Relaxed structures: amorphous Ti39Ta35Sc26 oxide

A learned potential made each cell by melting and quenching, and DFT then relaxed it at 0 K.

A cell of the glass, with its volume free (O67Sc9Ta11Ti13), relaxed in r2SCAN+rVV10:
100
Lattice="10.6647 0 0 0 10.6647 0 0 0 10.6647" pbc="T T T"
O 5.349 0.335 0.019
Ta 1.946 0.797 0.097
Sc 9.361 1.436 0.382
O 5.649 8.438 0.476
Ta 0.259 3.999 0.717
O 2.1 4.103 0.669
Sc 7.972 6.314 0.664
O 0.675 1.963 0.944
O 6.68 2.257 0.936
O 9.501 10.21 0.943
Ta 5.643 4.242 0.971
O 2.129 6.686 1.229
O 9.571 5.347 1.348
O 3.268 1.18 1.497
O 1.578 9.977 1.508
Ti 5.218 1.246 1.78
O 9.201 2.896 1.758
O 4.348 5.213 1.754
Ti 1.258 8.063 1.815
O 7.164 4.759 2.111
O 7.544 7.299 2.351
Sc 6.05 8.598 2.411
O 4.771 2.912 2.644
Sc 2.775 4.102 2.577
O 0.559 4.187 2.704
O 4.834 10.265 2.667
O 10.37 7.849 2.75
Ti 2.928 10.256 2.764
O 2.777 8.414 3.108
O 6.558 1.34 3.235
Ta 9.289 4.192 3.179
O 7.801 9.447 3.442
O 5.076 7.27 3.603
O 2.542 5.653 3.807
Sc 6.7 5.862 3.837
Ti 8.952 7.86 3.826
O 8.863 5.934 3.954
O 2.178 0.38 4.116
O 7.753 3.485 4.297
Ti 7.404 0.265 4.396
Ti 5.795 2.887 4.376
O 2.178 3.058 4.44
Ta 3.418 7.079 4.587
O 5.395 4.569 4.679
O 8.999 0.81 4.955
O 10.133 3.539 4.952
O 7.254 7.441 5.12
O 4.441 1.835 5.266
O 9.923 8.603 5.37
O 6.029 9.949 5.449
O 0.549 6.016 5.465
O 2.11 8.169 5.479
Ti 2.424 1.356 5.642
Ta 1.448 4.313 5.658
O 6.803 1.776 5.883
Ti 8.64 2.813 6.003
O 2.98 5.505 6.156
O 4.603 7.427 6.256
Ti 6.345 8.236 6.395
O 0.897 0.722 6.532
Ta 0.615 7.589 6.503
Ta 5.208 0.622 6.638
Sc 9.712 10.447 6.559
O 3.419 0.134 6.675
O 2.386 2.892 6.91
O 7.917 9.149 7.138
O 8.188 4.249 7.152
O 9.356 1.72 7.301
O 0.346 4.021 7.313
O 9.835 6.457 7.462
Ti 3.798 6.21 7.696
O 5.141 4.819 7.795
O 6.811 6.969 7.798
O 1.801 7.207 7.924
O 10.24 8.9 8.012
Sc 0.642 2.031 8.082
O 5.503 9.756 8.063
O 5.243 1.799 8.161
Ta 8.589 7.675 8.241
Ti 6.857 4.944 8.459
Sc 3.718 3.31 8.62
Ti 9.847 4.708 8.558
O 2.902 5.091 8.861
O 4.018 7.484 9.139
O 2.341 1.974 9.346
O 7.19 3.376 9.286
O 8.44 5.792 9.296
O 0.292 0.382 9.601
O 8.009 0.733 9.61
Ta 6.446 1.679 9.74
O 10.031 3.122 9.684
Ta 4.697 9.168 9.708
O 0.319 5.385 9.847
Sc 1.961 6.584 9.919
O 3.034 9.957 9.99
O 8.55 8.194 10.053
Ti 10.076 9.406 10.163
O 4.72 3.095 10.362
O 6.25 5.535 10.359
O 0.655 8.194 10.61

A cell of the glass, with its volume free (O68Sc8Ta12Ti13), relaxed in r2SCAN+rVV10:
101
Lattice="10.7115 0 0 0 10.7115 0 0 0 10.7115" pbc="T T T"
O 4.539 0.36 0.007
Ti 5.929 1.549 0.291
O 4.833 7.943 0.255
O 10.311 0.751 0.507
Ta 8.766 7.452 0.628
Sc 3.04 3.452 0.915
O 3.762 5.308 0.933
O 2.078 1.286 1.001
O 0.484 3.846 1.008
Sc 3.057 10.053 1.239
O 2.369 7.86 1.29
Ti 4.017 6.926 1.529
O 10.634 7.09 1.625
O 4.715 2.552 1.652
O 6.926 1.398 1.829
O 8.78 9.191 1.8
O 7.839 6.869 2.221
Sc 0.419 0.889 2.387
O 4.609 9.719 2.352
O 1.423 9.836 2.676
O 2.353 3.442 2.798
O 6.611 4.331 2.896
Ti 1.108 7.726 2.903
Sc 0.456 4.379 2.968
Ta 6.057 2.556 3.074
O 5.01 7.061 3.055
O 10.216 2.511 3.283
O 1.599 6.038 3.495
Ti 8.679 9.132 3.548
O 9.338 5.112 3.625
O 9.534 0.106 3.759
Ta 7.676 5.745 3.762
O 10.312 8.165 3.955
Ta 4.822 8.819 3.958
O 1.854 1.208 4.07
O 2.817 8.31 4.052
O 6.775 9.398 4.11
O 4.672 2.202 4.334
O 7.415 1.993 4.389
Ta 2.898 2.835 4.546
Ti 2.241 10.121 4.556
Ta 9.232 1.812 4.714
O 8.081 7.426 4.794
O 3.659 4.662 4.861
O 1.172 3.953 5.008
O 3.982 10.278 4.967
Ti 2.188 5.567 5.385
O 7 5.115 5.547
O 5.448 7.768 5.614
O 9.472 3.46 5.701
O 1.049 7.069 5.742
Ti 9.951 7.497 5.864
O 8.971 9.277 5.902
O 1.205 9.777 6.007
Ta 7.037 8.773 6.143
O 10.303 1.181 6.265
O 2.631 2.431 6.487
O 6.486 10.477 6.515
O 9.298 6.033 6.57
O 3.274 6.622 6.71
Sc 5.509 5.973 6.795
Sc 0.48 3.176 6.919
Ti 8.369 4.432 6.89
Ti 1.941 8.13 7.099
Ti 10.211 10.186 7.128
O 7.653 2.412 7.311
O 1.7 4.836 7.259
O 4.391 4.339 7.39
O 10.683 8.328 7.5
O 3.234 9.416 7.486
O 6.919 7.572 7.659
Ti 7.044 0.927 7.935
Ti 3.814 2.712 7.934
O 5.043 1.292 8.121
O 9.814 4.146 8.131
O 7.052 4.894 8.143
O 8.546 10.426 8.083
Ta 2.945 5.518 8.548
O 2.684 1.32 8.782
O 4.789 6.404 8.8
O 2.168 7.392 8.794
O 0.134 10.657 8.787
O 5.527 9.448 8.863
Ta 3.892 10.464 8.878
O 0.625 2.667 9.257
O 3.211 3.729 9.44
Ta 6.051 7.748 9.525
O 7.252 0.889 9.876
Ti 7.102 4.499 9.914
O 1.413 5.404 9.857
Ta 1.133 0.984 10.002
Ta 10.434 4.314 10.041
O 2.337 9.923 10.048
Sc 8.961 10.308 10.108
O 5.862 3.24 10.181
O 9.741 6.152 10.229
O 7.609 8.68 10.316
Sc 0.913 7.391 10.439
O 10.108 8.656 10.394
O 8.625 3.78 10.542
O 7.111 6.294 10.517

A cell of the glass, with its volume free (O67Sc9Ta11Ti13), relaxed in r2SCAN+rVV10:
100
Lattice="10.8058 0 0 0 10.8058 0 0 0 10.8058" pbc="T T T"
O 8.342 6.839 0.033
O 3.728 4.398 0.475
O 2.475 7.343 0.536
O 6.87 9.12 0.457
O 0.758 10.553 0.834
O 10.256 1.931 0.908
O 6.713 4.161 0.885
Sc 1.985 5.256 0.875
Ta 8.158 2.868 1.084
Ti 9.5 0.123 1.244
O 10.78 6.07 1.202
Ta 5.268 9.681 1.198
Sc 6.641 6.276 1.473
O 9.291 9.101 1.503
O 7.981 1.064 1.726
O 4.94 7.813 1.8
O 3.252 9.751 1.939
O 1.222 3.915 2.109
Sc 10.113 7.507 2.444
Ta 3.111 7.765 2.535
Ta 1.499 10.427 2.539
Ti 0.181 2.595 2.571
O 8.345 6.322 2.647
O 2.09 1.448 2.659
O 9.277 3.517 2.685
O 1.242 8.438 2.742
O 5.772 10.524 2.743
O 2.665 5.973 2.756
O 10.389 0.363 3.018
O 5.927 2.517 3.119
O 5.748 5.414 3.097
Ti 8.93 5.188 3.907
O 10.656 5.744 3.946
Ti 5.804 1.013 4.079
O 9.721 8.49 4.125
Sc 1.684 4.763 4.182
Ta 5.587 4.043 4.286
O 3.558 8.334 4.317
O 0.871 2.871 4.366
Ti 2.382 1.631 4.583
O 3.675 3.835 4.586
Sc 9.222 10.409 4.615
O 1.581 10.693 4.573
O 7.527 0.61 4.657
O 4.077 0.992 4.677
O 7.71 3.917 4.746
O 2.511 6.197 5.428
O 8.509 6.38 5.387
O 6.102 2.356 5.829
Ti 9.84 7.724 5.768
O 9.642 1.023 5.942
Ti 8.185 2.148 5.875
O 5.704 5.05 5.944
O 1 8.57 5.919
Ta 2.862 7.922 6.047
O 1.81 1.458 6.432
O 9.127 9.239 6.422
Sc 3.838 5.039 6.617
Ti 1.368 10.381 6.559
O 1.837 4.251 6.693
Sc 7.584 5.179 6.73
O 10.712 6.331 6.705
O 9.023 3.535 6.837
O 4.385 7.195 6.955
O 2.979 9.697 7.071
O 4.056 3.037 7.303
O 7.667 1.463 7.615
Ta 5.755 2.216 7.873
Ti 2.328 2.564 7.858
Ta 0.805 5.292 7.942
O 6.999 6.717 7.906
O 5.13 0.449 7.998
O 2.002 7.026 8.039
O 0.281 10.333 7.987
Sc 9.03 10.675 7.993
O 6.998 3.846 8.316
O 9.743 5.044 8.632
O 10.09 1.777 8.731
O 4.415 5.274 8.651
Ta 5.382 6.975 8.699
Ta 8.87 3.18 8.847
O 7.939 9.145 8.783
O 1.264 3.514 8.932
O 2.532 1.113 8.992
Ti 3.889 10.389 9.068
O 4.628 8.653 9.241
O 5.133 2.655 9.626
O 2.136 9.572 9.671
Sc 0.659 0.562 9.755
Ta 1.528 7.836 9.753
O 1.048 5.764 9.864
O 10.467 7.929 9.889
O 7.839 2.152 10.162
O 9.443 10.532 10.175
Ti 5.152 4.338 10.321
Ti 8.535 8.752 10.358
Ti 9.845 5.878 10.489
O 5.741 6.265 10.465
O 4.575 0.048 10.692
O 9.243 4.078 10.699

A cell of the glass, with its volume free (O66Sc8Ta12Ti12), relaxed in r2SCAN+rVV10:
98
Lattice="10.6444 0 0 0 10.6444 0 0 0 10.6444" pbc="T T T"
O 7.243 7.213 0.037
O 3.251 10.241 0.295
O 7.329 9.992 0.591
O 3.763 3.333 0.797
Ta 8.575 0.951 0.862
O 4.054 6.19 0.909
Sc 5.783 3.069 0.98
O 1.359 8.507 1.121
O 5.177 8.648 1.315
O 10 2.168 1.428
O 0.85 4.805 1.371
Ti 2.793 4.864 1.402
Ta 3.311 7.945 1.463
Ta 7.227 8.23 1.521
O 7.159 1.791 1.67
O 2.23 1.418 1.855
Sc 0.043 6.727 1.879
O 6.136 4.642 1.984
O 9.072 8.127 2.014
O 9.468 10.634 2.278
Ti 0.47 1.148 2.414
O 2.267 6.585 2.521
O 6.548 7.167 3.015
O 4.731 1.33 3.108
O 2.764 3.937 3.086
O 3.291 8.962 3.112
O 9.331 5.745 3.162
O 7.261 9.636 3.388
O 0.807 10.12 3.483
Ti 9.628 9.304 3.596
Ta 3.057 2.077 3.662
Ta 6.347 5.31 3.711
O 0.19 7.703 3.798
O 0.973 2.049 3.891
Ti 6.127 0.33 3.992
Ti 1.833 8.596 4.114
O 7.241 3.726 4.323
O 4.693 5.604 4.413
Sc 2.725 5.154 4.77
Ta 9.517 6.168 4.935
Sc 6.769 8.115 4.892
O 0.52 5.061 5.014
O 7.086 1.316 5.065
O 3.857 3.201 5.13
O 7.475 6.165 5.11
O 8.812 8.121 5.089
O 5.263 9.782 5.123
O 9.502 10.4 5.069
O 2.736 1.09 5.316
O 2.457 7.164 5.262
Sc 0.586 0.706 5.557
O 9.791 2.395 5.57
Ti 8.015 2.847 5.649
O 1.418 9.388 5.788
O 9.071 4.654 6.182
Ti 0.119 3.841 6.517
O 2.086 4.175 6.514
Ti 2.924 2.598 6.626
O 7.342 9.757 6.639
O 0.002 7.152 6.679
O 5.873 7.687 6.728
Ti 8.992 9.341 6.676
Ta 1.876 7.856 6.978
O 1.127 2.038 7.133
Ta 5.197 9.425 7.097
O 7.084 3.003 7.354
O 3.386 9.096 7.409
O 10.153 0.013 7.503
O 5.363 0.727 7.515
O 2.818 6.465 7.819
O 9.704 2.919 8.096
O 3.968 3.035 8.148
O 8.721 8.145 8.181
O 0.25 5.094 8.269
Ta 5.634 2.302 8.456
O 8.291 5.696 8.533
Ti 9.968 6.815 8.554
Sc 6.806 7.173 8.666
O 0.889 8.34 8.691
Ta 10.623 1.289 8.824
Ti 8.267 3.912 8.908
O 5.792 9.058 8.923
O 1.914 0.475 9.007
O 5.296 5.918 8.993
Ti 3.648 6.245 9.444
O 8.762 1.339 9.65
O 6.65 3.393 9.785
O 1.062 2.652 9.949
O 5.071 1.418 10.15
Ta 0.416 4.493 10.145
O 2.376 5.003 10.084
O 3.164 7.985 10.063
Ta 1.615 9.485 10.069
O 10.413 6.493 10.341
O 9.216 4.065 10.429
Sc 5.305 10.045 10.54
O 0.027 10.57 10.45
Sc 2.904 1.676 10.567

A cell of the glass, with its volume free (O67Sc9Ta11Ti13), relaxed in r2SCAN+rVV10:
100
Lattice="10.6008 0 0 0 10.6008 0 0 0 10.6008" pbc="T T T"
O 2.346 8.742 0.076
Sc 10.108 2.463 0.155
O 4.408 6.625 0.194
O 10.191 6.072 0.48
Ta 6.84 3.041 0.667
O 2.765 0.498 0.807
Ti 3.951 1.894 0.951
Sc 6.112 10.12 1.019
O 5.017 3.791 1.144
O 2.646 4.651 1.212
O 8.352 2.072 1.349
O 7.991 4.512 1.314
O 1.709 6.924 1.333
O 10.468 8.995 1.416
O 5.77 1.51 1.526
O 7.988 6.934 1.506
Ta 3.51 7.884 1.474
O 0.323 1.173 1.551
O 10.579 3.644 1.754
Ta 0.819 5.323 1.968
O 7.723 9.714 2.06
Ti 8.907 8.44 2.226
O 4.69 9.249 2.371
O 3.267 2.544 2.533
Ti 0.952 10.36 2.471
Ta 3.948 4.62 2.696
O 3.775 6.515 2.805
O 5.873 5.234 2.929
Ti 7.571 5.476 2.912
O 2.319 8.825 2.899
Sc 9.668 2.08 3.043
O 10.194 6.002 3.359
O 1.961 4.655 3.592
O 10.354 0.204 3.745
O 2.363 0.471 3.669
O 8.165 3.869 3.692
O 9.465 8.427 3.965
Ti 3.657 9.535 4.026
Ti 3.343 1.886 4.301
O 7.73 6.725 4.312
O 4.427 3.627 4.354
O 4.684 0.63 4.594
O 10.403 3.17 4.743
O 4.993 8.303 4.755
O 8.389 1.409 4.918
Ta 9.778 6.796 5.151
O 7.239 9.594 5.214
Ti 1.302 4.079 5.256
Sc 9.348 9.962 5.389
Sc 6.469 0.794 5.469
Ta 8.324 3.288 5.514
Ta 6.533 7.736 5.575
O 2.343 2.533 5.679
O 2.847 9.254 5.722
O 6.479 3.052 5.817
O 0.758 5.886 5.801
O 0.283 8.31 5.873
O 5.857 5.891 5.994
Ti 4.894 4.412 6.073
O 3.148 4.975 6.062
O 8.936 5.103 6.131
O 8.525 7.743 6.4
O 0.322 0.011 6.756
Ta 1.578 9.081 7.027
O 6.036 0.853 7.448
O 8.852 2.89 7.363
O 0.787 3.986 7.358
Sc 2.171 5.813 7.543
O 6.201 8.149 7.479
O 8.566 10.327 7.496
O 4.636 3.568 7.803
Ti 9.62 4.436 7.921
O 3.225 1.182 8.116
O 1.433 7.533 8.203
O 4.192 6.219 8.334
Sc 8.193 8.228 8.339
O 3.772 8.945 8.276
Ti 2.12 2.841 8.415
Ti 4.909 1.902 8.485
Ti 10.277 0.077 8.567
O 9.041 6.242 8.647
Ti 7.501 0.612 8.753
O 1.484 10.108 8.795
O 2.27 4.598 9.119
Ta 5.096 7.662 9.058
O 0.834 1.981 9.22
O 9.879 8.982 9.228
O 9.117 1.066 9.592
O 6.683 2.213 9.553
O 9.235 4.028 9.698
O 6.942 7.221 9.714
O 7.106 9.817 9.718
Ta 3.233 10.189 9.684
O 4.839 0.659 9.999
O 3.557 2.765 9.953
O 6.597 4.686 9.988
Sc 4.101 4.788 10
Ta 8.169 5.78 10.384
Sc 0.59 7.781 10.376
O 4.716 8.94 10.579

A cell of the glass, with its volume free (O68Sc8Ta12Ti13), relaxed in r2SCAN+rVV10:
101
Lattice="10.6396 0 0 0 10.6396 0 0 0 10.6396" pbc="T T T"
O 9.106 4.346 0.224
O 5.333 1.221 0.309
O 8.934 9.395 0.322
O 4.55 5.918 0.457
O 5.933 3.957 0.889
O 3.39 9.813 0.882
O 10.515 0.801 0.967
Ti 9.567 2.517 1.091
Sc 9.029 6.006 1.501
O 2.771 2.062 1.554
O 2.124 7.204 1.627
O 6.52 9.432 1.634
Ta 4.07 0.936 1.737
O 7.155 6.65 1.696
Ta 10.376 9.514 1.755
O 0.03 3.407 2.184
Ta 5.417 5.471 2.197
O 8.173 2.22 2.291
O 4.789 7.421 2.399
O 9.939 7.742 2.422
Ta 3.194 8.495 2.589
O 1.323 9.416 2.695
O 9.373 10.601 2.883
Ti 6.644 8.17 2.966
O 5.273 1.724 3.147
O 6.665 4.244 3.266
O 4.02 4.876 3.273
O 3.726 10.359 3.26
O 9.103 5.2 3.432
Ti 6.945 2.417 3.525
Ti 0.159 4.159 3.846
O 1.228 5.546 3.856
Sc 0.743 7.575 4.012
O 6.406 6.442 4.058
O 7.982 8.705 4.086
O 2.672 8.035 4.276
O 5.508 8.874 4.354
O 7.179 0.777 4.622
Sc 5.136 0.124 4.675
Ta 8.928 10.238 4.68
O 1.431 3.064 4.817
Ta 7.7 5.122 4.843
Ti 3.033 4.566 4.983
O 9.683 1.538 5.106
O 10.484 9.193 5.082
O 7.421 3.234 5.359
O 9.989 4.182 5.676
O 3.626 6.234 5.657
Sc 5.297 7.359 5.67
O 4.235 3.644 5.859
O 8.881 6.353 5.867
O 0.896 7.236 6.119
Ta 0.328 2.399 6.37
O 6.487 5.664 6.351
O 4.227 10.347 6.384
Ti 7.817 1.476 6.49
O 1.791 5.005 6.559
O 8.538 10.398 6.565
O 0.736 0.444 6.682
Ta 10.501 5.706 6.996
O 6.58 8.469 6.971
Ti 0.206 9.195 6.973
O 6.226 0.909 7.13
Ti 2.576 6.897 7.156
O 2.078 2.386 7.341
Sc 2.637 0.455 7.434
O 9.216 2.152 7.54
Sc 5.383 4.265 7.47
O 4.257 7.821 7.514
Sc 7.705 6.868 7.667
O 1.857 8.966 7.713
O 9.776 7.688 7.756
Ta 5.54 9.796 7.897
O 0.161 3.876 7.977
O 3.684 5.491 8.215
O 8.958 5.331 8.259
O 7.067 3.39 8.397
O 1.197 6.259 8.491
Sc 2.198 4.078 8.565
O 10.041 9.929 8.621
O 6.23 5.855 8.803
O 3.958 10.29 8.889
O 4.571 3.173 9.003
Ta 8.973 3.54 9.04
O 6.872 10.411 9.22
O 1.84 0.574 9.397
Ta 4.706 6.701 9.429
O 7.967 7.73 9.565
Ti 9.729 8.232 9.596
O 5.52 8.424 9.676
Ti 0.111 0.564 9.792
O 2.876 7.624 9.777
O 10.401 2.383 9.856
Ti 2.602 9.47 9.911
Ta 6.057 2.752 10.146
O 7.975 2.227 10.297
O 1.901 4.742 10.486
Ti 7.074 9.192 10.516
Ti 1.562 6.426 10.601
O 10.335 6.776 10.637
O 0.773 9.221 10.592
